Relaxed structures: amorphous Al66Lu20Y14 oxide

A learned potential made each cell by melting and quenching, and DFT then relaxed it at 0 K.

A cell of the glass, with its volume free (Al26Lu8O60Y6), relaxed in r2SCAN+rVV10:
100
Lattice="10.6279 0 0 0 10.6279 0 0 0 10.6279" pbc="T T T"
O 7.393 0.815 0.113
O 4.426 0.701 0.195
Al 1.993 1.784 0.36
Al 4.195 3.783 0.361
O 6.188 7.587 0.363
Al 10.019 3.728 0.51
Al 3.628 6.905 0.609
O 1.922 6.586 0.733
O 5.713 2.911 0.816
Al 7.946 7.392 0.916
O 3.782 8.611 1.043
O 2.824 3.068 1.123
O 2.097 0.209 1.201
O 4.379 5.342 1.185
O 9.865 10.597 1.248
O 10.172 7.458 1.355
Al 5.245 1.266 1.801
O 9.232 2.798 1.846
O 0.464 4.497 1.817
O 7.813 5.948 1.996
Al 0.762 6.237 1.96
O 5.763 10.148 2.133
Al 9.869 9.022 2.183
Al 9.994 1.363 2.371
Y 7.432 3.812 2.532
O 8.165 8.565 2.498
O 1.047 1.852 2.831
Al 2.396 0.667 2.867
Al 4.279 5.111 2.948
O 3.939 1.475 3.008
O 6.525 1.8 3.065
Al 1.421 3.63 3.101
Y 4.361 8.745 3.26
O 3.837 6.719 3.38
O 0.172 9.442 3.555
O 2.988 4.203 3.739
O 5.708 4.495 3.701
O 0.936 6.267 3.671
Lu 7.198 10.411 3.74
O 9.105 0.837 3.771
Lu 7.644 6.892 3.94
O 2.756 10.016 4.012
O 6.247 8.432 4.524
O 8.665 4.813 4.552
Y 5.057 2.41 4.72
O 0.511 3.728 4.68
Al 10.347 5.618 4.792
Al 10.144 10.481 4.765
O 9.376 7.186 5.12
Lu 2.697 6.139 5.23
O 0.883 0.789 5.462
O 6.245 0.356 5.645
Al 2.124 10.085 5.635
Al 0.326 2.421 5.845
O 6.713 3.289 6.025
Al 8.327 3.862 6.018
O 3.729 7.915 5.955
O 9.07 9.804 5.962
O 9.226 2.347 6.146
O 0.729 5.863 6.219
O 1.07 8.848 6.343
Al 10.011 8.281 6.357
Y 5.577 8.982 6.596
O 4.121 2.427 6.666
O 3.341 10.344 6.845
O 3.788 5.308 6.972
Y 7.798 0.904 7.161
O 0.806 2.731 7.543
Lu 5.386 3.898 7.546
O 8.758 4.695 7.548
Lu 0.29 4.782 7.92
Y 2.697 8.384 7.938
O 6.507 7.415 7.981
O 9.64 7.875 8.026
Lu 4.043 1.11 8.33
O 7.14 9.788 8.293
O 6.198 2.042 8.591
Al 3.26 5.444 8.622
O 1.719 6.266 8.625
Al 8.019 8.208 8.691
O 9.627 0.676 8.875
Al 0.493 1.59 8.862
O 4.248 9.54 9.09
O 6.405 4.898 9.216
O 2.132 1.041 9.34
O 3.763 3.887 9.289
Al 8.257 4.963 9.273
Al 6.02 6.6 9.489
O 4.173 6.689 9.501
O 8.145 6.65 9.833
O 1.652 8.958 9.769
O 10.128 5.094 9.915
Lu 0.256 7.361 9.901
Al 6.896 2.399 10.172
O 8.301 3.476 10.266
Al 8.915 0.027 10.366
O 0.417 2.447 10.438
O 8.451 8.941 10.374
Lu 5.94 9.707 10.525
Al 3.005 9.864 10.595

A cell of the glass, with its volume free (Al27Lu8O60Y5), relaxed in r2SCAN+rVV10:
100
Lattice="10.5939 0 0 0 10.5939 0 0 0 10.5939" pbc="T T T"
Y 0.352 8.912 0.235
O 9.505 0.164 0.388
O 6.084 7.706 0.499
O 1.544 0.229 0.739
O 7.323 5.369 0.675
Y 3.854 7.946 0.73
Al 0.168 1.318 0.764
O 8.527 8.144 0.911
Al 0.515 5.607 1.167
O 4.407 5.771 1.158
Lu 5.869 1.303 1.403
Al 3.584 4.235 1.37
Lu 8.137 3.57 1.644
Al 8.252 6.462 1.613
O 5.365 3.354 1.728
O 10.204 2.567 1.822
O 0.574 7.306 1.759
O 1.932 4.961 1.901
O 9.538 5.315 1.891
O 6.011 9.796 2.101
Al 7.376 8.727 2.311
O 7.577 1.598 2.479
O 3.592 8.566 2.919
O 7.443 7.13 3.037
O 4.36 0.941 3.084
O 3.45 3.681 3.135
Al 4.73 9.832 3.302
Al 5.421 4.114 3.405
O 7.173 4.335 3.422
Al 0.167 2.523 3.497
Al 0.54 7.405 3.507
O 1.668 1.621 3.58
O 8.292 9.583 3.584
Al 2.023 4.695 3.682
Al 8.188 0.736 3.83
O 0.272 9.069 3.871
Al 3.338 2.085 3.985
O 0.42 4.118 4.118
O 1.823 6.419 4.271
O 9.695 1.449 4.387
O 4.844 5.601 4.477
O 9.747 6.938 4.643
Lu 7.757 5.798 4.776
Al 9.248 8.702 4.839
O 5.07 3.087 4.897
Lu 3.615 7.593 4.912
O 5.267 9.39 4.891
Y 1.214 10.567 5.137
O 7.33 0.933 5.326
O 2.517 4.051 5.507
O 3.156 1.512 5.688
Al 4.25 4.47 5.722
O 8.896 4.113 5.861
O 2.54 9.101 6.011
Y 0.529 5.484 6.127
O 7.689 8.153 6.073
Y 5.447 1.311 6.175
O 9.893 9.642 6.18
Al 6.003 8.777 6.35
Lu 8.828 2.022 6.465
O 0.512 1.657 6.657
Al 2.094 2.635 6.718
O 4.869 7.495 6.79
O 6.952 5.634 6.878
O 1.969 6.636 7.341
Al 8.35 4.69 7.433
O 4.248 4.814 7.391
O 9.428 6.124 7.507
O 5.683 10.086 7.499
O 6.76 2.438 7.558
Al 8.16 7.298 7.608
O 1.256 3.939 7.773
Al 5.47 6.074 7.937
Al 9.794 9.65 7.879
Lu 2.847 8.436 8.073
O 2.484 1.534 8.169
O 9.217 0.691 8.311
Al 0.73 1.064 8.332
O 9.077 3.545 8.503
O 0.825 9.877 8.558
O 6.807 7.294 8.71
O 8.937 8.488 8.821
Lu 2.628 5.372 8.999
Al 0.086 3.775 9.118
Al 6.333 2.947 9.185
Al 5.447 10.446 9.172
O 5.989 4.658 9.271
O 4.367 6.676 9.301
O 5.173 1.563 9.696
O 0.474 2.135 9.771
O 3.984 9.78 9.821
Al 8.328 0.776 9.867
O 7.013 10.133 9.947
Al 7.407 8.339 10.039
Lu 2.996 1.415 10.149
O 0.557 5.124 10.09
O 2.021 7.716 10.052
O 7.512 2.259 10.412
O 3.098 3.506 10.452
Al 5.776 5.914 10.591

A cell of the glass, with its volume free (Al26Lu8O60Y6), relaxed in r2SCAN+rVV10:
100
Lattice="10.6606 0 0 0 10.6606 0 0 0 10.6606" pbc="T T T"
Al 9.901 8.121 0.103
Al 1.83 9.98 0.078
O 10.605 9.752 0.23
O 3.069 2.358 0.27
O 2.326 8.281 0.301
O 9.652 1.695 0.412
Al 0.523 5.328 0.484
O 9.552 4.532 0.638
O 3.976 5.395 0.715
O 7.359 0.172 0.818
Al 7.834 1.853 0.769
O 8.334 8.064 0.927
Al 7.132 6.757 1.049
Al 3.85 7.202 0.977
O 0.111 6.973 1.064
Al 3.559 0.916 1.159
O 5.58 7.471 1.487
O 2.038 0.135 1.635
Lu 3.323 3.79 1.931
O 1.437 4.883 1.946
Lu 0.327 1.357 2.087
Al 8.615 4.242 2.114
O 7.586 2.799 2.175
O 4.458 1.585 2.496
O 7.677 5.736 2.491
Y 8.092 9.554 2.588
O 3.263 7.327 2.686
Y 1.077 7.382 3.036
O 1.716 2.567 3.088
O 9.812 3.295 3.141
O 9.636 0.349 3.379
Al 0.642 4.221 3.439
O 4.489 4.654 3.465
Lu 5.201 6.729 3.49
O 6.85 0.196 3.813
O 10.391 5.768 3.759
Al 5.373 1.163 3.935
O 6.997 8.144 3.939
O 9.899 8.552 3.926
Lu 8.625 6.771 4.345
Y 8.383 1.968 4.432
O 6.256 2.561 4.645
O 1.635 10.201 4.72
Al 10.529 10.18 4.812
Al 5.225 3.931 4.857
O 1.588 4.208 4.914
O 4.423 0.155 5.086
Y 2.208 1.875 5.092
O 6.082 5.423 5.335
O 1.615 7.281 5.369
O 4.73 7.815 5.437
O 10.634 1.311 5.507
Lu 6.232 9.51 5.51
O 3.968 3.039 5.776
Al 1.965 5.602 5.839
Y 2.987 9.073 5.98
O 9.154 3.333 6.244
O 7.79 0.686 6.433
Al 5.011 6.324 6.369
O 8.996 6.392 6.446
O 10.071 9.594 6.476
O 3.48 5.604 6.674
Al 9.624 4.855 6.943
Al 10.409 2.221 6.96
O 7.489 8.645 7.023
O 0.691 5.406 7.148
Lu 0.129 7.696 7.125
Al 8.556 9.996 7.267
O 1.319 2.829 7.473
Al 4.041 3.107 7.507
O 4.527 9.461 7.755
O 5.726 6.64 7.9
Lu 7.327 2.287 7.983
O 5.653 3.607 7.966
O 1.963 8.335 7.984
O 3.508 1.523 8.165
O 9.65 1.906 8.51
Al 1.452 4.514 8.527
Y 7.89 6.787 8.521
O 9.066 4.66 8.571
Al 5.198 8.141 8.695
Al 4.464 0.232 8.827
O 3.122 3.955 8.782
O 6.159 0.67 8.971
O 8.718 10.297 9.026
O 9.805 7.685 9.057
Al 2.172 2.246 9.338
Al 2.313 7.427 9.418
Lu 5.026 5.116 9.541
O 1.262 0.672 9.571
O 1.433 5.936 9.648
O 6.567 8.568 9.621
Al 10.125 0.539 9.74
O 4.062 7.204 9.66
Al 9.479 3.398 9.846
O 0.719 3.549 9.872
Al 7.152 10.157 9.877
O 7.692 2.834 10.006
O 6.917 5.815 10.267
O 3.778 10.47 10.412

A cell of the glass, with its volume free (Al27Lu8O60Y5), relaxed in r2SCAN+rVV10:
100
Lattice="10.7016 0 0 0 10.7016 0 0 0 10.7016" pbc="T T T"
O 3.864 5.753 0.026
O 8.345 2.056 0.158
Y 10.467 4.52 0.301
Al 7.527 3.592 0.366
O 9.575 6.625 0.361
Al 4.647 2.138 0.531
O 10.546 0.477 0.601
O 5.812 3.485 0.648
O 5.407 0.612 0.741
Al 8.821 0.524 0.823
O 0.627 8.497 0.828
O 2.373 0.305 1.127
O 1.421 5.58 1.433
Al 0.88 10.055 1.444
O 8.161 4.805 1.55
Al 3.114 6.062 1.543
O 3.335 7.854 1.571
O 7.563 7.85 1.719
Al 8.68 6.502 1.849
O 3.777 2.582 2.019
O 8.31 10.639 2.397
Al 2.661 1.386 2.483
O 10.372 4.056 2.562
O 7.623 2.517 2.654
Y 5.47 3.692 2.935
O 3.976 5.442 2.927
Al 7.528 9.144 2.924
Al 0.623 5.738 3.02
O 1.014 1.731 3.107
Al 2.648 8.495 3.057
Al 8.608 3.865 3.173
O 1.268 9.759 3.221
O 9.671 6.458 3.345
Al 7.245 1.05 3.551
O 1.572 7.192 3.622
O 6.289 10.115 3.764
Al 0.531 3.193 4.012
O 3.143 0.754 4.081
O 7.224 4.68 4.069
O 5.667 1.806 4.236
O 3.904 9.035 4.181
O 1.451 4.709 4.257
Al 3.114 5.36 4.444
O 8.336 8.515 4.357
Al 4.765 0.128 4.476
Al 1.395 0.638 4.547
Y 10.618 8.414 4.602
O 9.573 3.341 4.72
O 8.151 0.906 5.075
O 3.897 3.902 5.089
Y 8.027 6.293 5.291
O 1.395 2.282 5.472
O 3.394 6.581 5.616
O 0.276 10.437 5.593
Al 4.016 8.238 5.735
Al 8.871 2.257 5.883
Lu 7.285 9.676 6.096
Al 2.76 3.09 6.203
Y 5.751 3.339 6.227
O 5.116 10.639 6.219
O 0.205 7.199 6.398
O 5.643 8.084 6.39
O 6.456 5.471 6.583
O 2.659 8.78 6.718
O 8.229 7.883 6.821
O 7.739 3.008 6.978
O 3.947 2.213 7.146
Al 10.334 0.256 7.168
O 10.04 2.024 7.224
O 9.072 5.409 7.278
O 2.189 4.347 7.355
Lu 2.102 6.648 7.418
O 8.661 10.603 7.537
Al 5.803 6.803 7.588
Al 9.595 7.13 7.594
Al 4.573 0.665 7.741
Lu 0.069 4.046 7.889
Al 7.471 4.83 8.166
Al 2.173 9.539 8.179
O 4.183 6.566 8.281
O 0.874 10.68 8.341
O 5.874 3.907 8.438
O 6.072 0.797 8.681
Lu 8.068 1.649 8.715
O 3.463 10.514 8.819
O 6.993 6.472 8.892
O 9.79 8.12 9.004
Lu 3.978 4.352 9.131
O 0.568 5.857 9.14
O 1.935 8.098 9.197
O 8.397 4.084 9.529
O 0.542 3.023 9.668
O 5.797 8.779 9.854
Lu 1.672 1.255 9.957
O 3.463 2.468 9.997
Al 0.325 7.492 10.125
Lu 3.939 7.84 10.143
Lu 7.902 8.029 10.093
Al 6.131 10.465 10.152
O 7.908 10.256 10.343

A cell of the glass, with its volume free (Al26Lu8O60Y6), relaxed in r2SCAN+rVV10:
100
Lattice="10.7573 0 0 0 10.7573 0 0 0 10.7573" pbc="T T T"
O 5.531 2.596 0.137
O 0.473 3.208 0.101
Al 5.359 6.869 0.166
O 3.71 7.388 0.191
Al 5.922 0.874 0.367
O 8.462 7.071 0.496
O 7.067 9.656 0.455
Lu 10.577 7.57 0.624
O 1.964 10.716 0.704
Al 8.381 0.132 0.827
Al 9.628 3.002 0.759
O 9.83 1.223 0.862
Al 2.929 1.474 1.273
O 1.039 5.853 1.261
O 9.457 9.45 1.305
O 3.383 3.321 1.398
Lu 3.502 9.19 1.4
Lu 6.72 3.824 1.483
Al 7.59 8.3 1.461
O 5.88 7.704 1.569
O 4.502 0.507 1.746
O 7.107 0.944 1.881
O 8.778 3.52 2.185
Lu 0.376 10.608 2.22
O 1.592 8.865 2.586
O 1.79 1.552 2.706
O 5.357 5.243 2.675
Al 4.285 3.885 2.831
Al 5.758 1.006 3.014
Al 0.714 5.758 2.98
O 10.074 6.804 2.961
O 5.573 2.723 3.066
O 7.617 8.312 3.206
O 0.493 4.076 3.419
O 4.087 8.604 3.466
Lu 5.717 7.08 3.722
O 9.867 0.498 3.855
Lu 9.615 2.615 3.898
Al 1.682 2.85 3.854
O 1.944 6.505 4.009
Al 8.92 7.512 4.017
Al 2.436 8.209 3.99
O 3.193 3.679 4.155
O 5.87 0.331 4.605
O 7.784 6.555 5.049
O 8.136 3.011 5.218
O 9.554 8.645 5.2
O 0.726 2.379 5.311
Al 9.929 10.353 5.334
O 3.18 1.412 5.648
O 4.651 6.355 5.601
O 2.606 8.598 5.712
Al 3.675 3.107 5.772
Y 4.367 10.091 5.925
Lu 6.848 1.521 6.126
O 5.363 3.329 6.098
Lu 2.566 6.236 6.063
O 0.667 10.46 6.195
Y 7.975 4.821 6.315
O 8.626 0.04 6.485
Al 1.758 0.985 6.608
O 2.423 4.151 6.559
Y 7.935 8.383 6.718
O 5.788 8.481 6.697
Al 0.811 3.424 6.765
O 10.204 4.482 6.974
O 0.811 6.908 7.147
Al 5.128 6.918 7.24
O 5.367 0.673 7.41
O 6.147 5.505 7.742
O 1.236 2.138 7.84
Al 5.592 3.816 7.77
O 8.733 6.562 7.756
Y 1.446 8.904 7.791
O 2.81 0.015 7.884
O 7.215 3.121 7.924
Al 10.395 5.965 7.943
O 3.533 7.005 8.046
Al 9.156 10.749 8.238
O 4.357 2.981 8.613
O 7.884 9.56 8.577
Al 4.144 1 8.728
O 9.473 1.657 8.667
O 10.643 10.058 8.843
Al 8.039 2.401 9.274
O 6.098 7.662 9.473
Al 2.783 6.729 9.633
Al 6.447 9.405 9.562
Y 0.807 1.174 9.745
O 10.487 5.643 9.669
Y 7.804 5.842 9.657
O 1.388 7.797 9.798
O 2.686 4.924 9.931
O 5.059 10.581 9.877
O 7.5 1.009 10.167
O 3.051 1.762 10.196
Al 3.899 3.389 10.346
O 8.366 3.688 10.424
Al 1.036 4.818 10.613
O 5.931 5.237 10.688

A cell of the glass, with its volume free (Al26Lu8O60Y6), relaxed in r2SCAN+rVV10:
100
Lattice="10.8352 0 0 0 10.8352 0 0 0 10.8352" pbc="T T T"
O 0.279 1.995 0.092
O 5.454 3.159 0.235
Lu 0.577 6.662 0.209
O 4.408 0.033 0.431
O 3.076 2.375 0.731
O 6.152 6.625 0.689
Al 6.069 10.31 0.742
O 8.627 2.713 0.81
O 0.28 4.595 0.767
O 3.475 8.312 0.856
Al 4.723 1.795 1.217
Al 4.54 6.976 1.34
O 9.271 7.42 1.261
O 3.678 5.457 1.442
O 6.379 1.042 1.471
O 7.28 9.367 1.643
Lu 10.718 2.923 2.112
O 1.043 7.525 2.226
Y 7.292 7.288 2.575
O 9.936 0.967 2.728
Al 10.238 7.645 2.726
Y 7.834 0.469 2.944
O 5.065 7.636 2.854
O 4.52 2.301 2.982
Lu 2.744 8.713 3.024
Y 3.327 4.283 3.178
O 9.819 9.174 3.52
O 4.249 10.276 3.534
O 1.69 2.773 3.552
O 9.264 6.593 3.679
O 1.571 10.413 3.665
Al 10.742 10.693 3.775
O 9.91 3.774 3.851
O 7.328 2.286 4.175
O 5.476 4.516 4.166
Al 5.659 2.775 4.263
Y 3.078 1.001 4.404
O 7.353 9.881 4.565
O 2.205 5.247 4.748
Al 8.558 3.352 4.816
O 6.803 7.15 4.834
Y 5.303 8.859 4.765
O 3.264 7.847 4.88
Al 8.935 9.387 5.104
Lu 0.703 3.731 5.309
O 7.926 4.893 5.389
Al 6.223 5.605 5.412
Al 9.04 6.348 5.358
O 9.965 10.817 5.393
O 4.749 2.07 5.61
Al 3.026 6.4 5.79
O 9.04 7.981 6.118
O 9.342 2.829 6.303
O 4.592 5.696 6.315
O 1.645 1.923 6.426
O 10.26 5.612 6.434
O 3.209 10.484 6.503
O 5.419 8.801 6.998
O 1.555 4.338 7.206
Al 1.932 0.439 7.346
Y 9.612 0.946 7.34
Al 5.195 2.255 7.29
O 6.468 3.455 7.321
O 6.861 5.948 7.345
O 2.236 6.852 7.379
Lu 7.343 8.119 7.434
O 7.994 10.346 7.632
Al 5.361 4.899 7.724
Al 0.734 5.788 7.667
Al 4.377 9.968 7.694
Lu 8.54 4.365 7.777
Al 2.358 2.983 7.909
O 5.359 0.64 8.044
O 0.512 10.564 8.02
O 4.106 3.49 8.096
O 2.622 1.307 8.718
Al 6.926 0.261 8.81
Al 3.325 7.128 8.809
O 9.839 2.837 8.97
O 3.603 8.952 9.017
O 10.618 5.436 9.114
O 4.89 6.004 9.132
O 7.739 7.406 9.375
O 7.595 1.711 9.522
O 1.824 3.418 9.575
Al 0.324 10.051 9.697
O 7.385 4.588 9.752
Al 6.637 6.168 9.908
Al 0.151 3.861 9.978
O 2.412 6.256 9.979
O 10.737 8.413 9.96
O 6.652 9.869 9.993
O 9.593 10.812 10.099
Al 1.959 1.636 10.414
Al 9.379 1.718 10.367
Lu 3.613 4.325 10.452
Lu 8.631 8.829 10.64
Al 3.279 9.683 10.648
O 1.758 10.583 10.614
Al 7.158 3.07 10.671
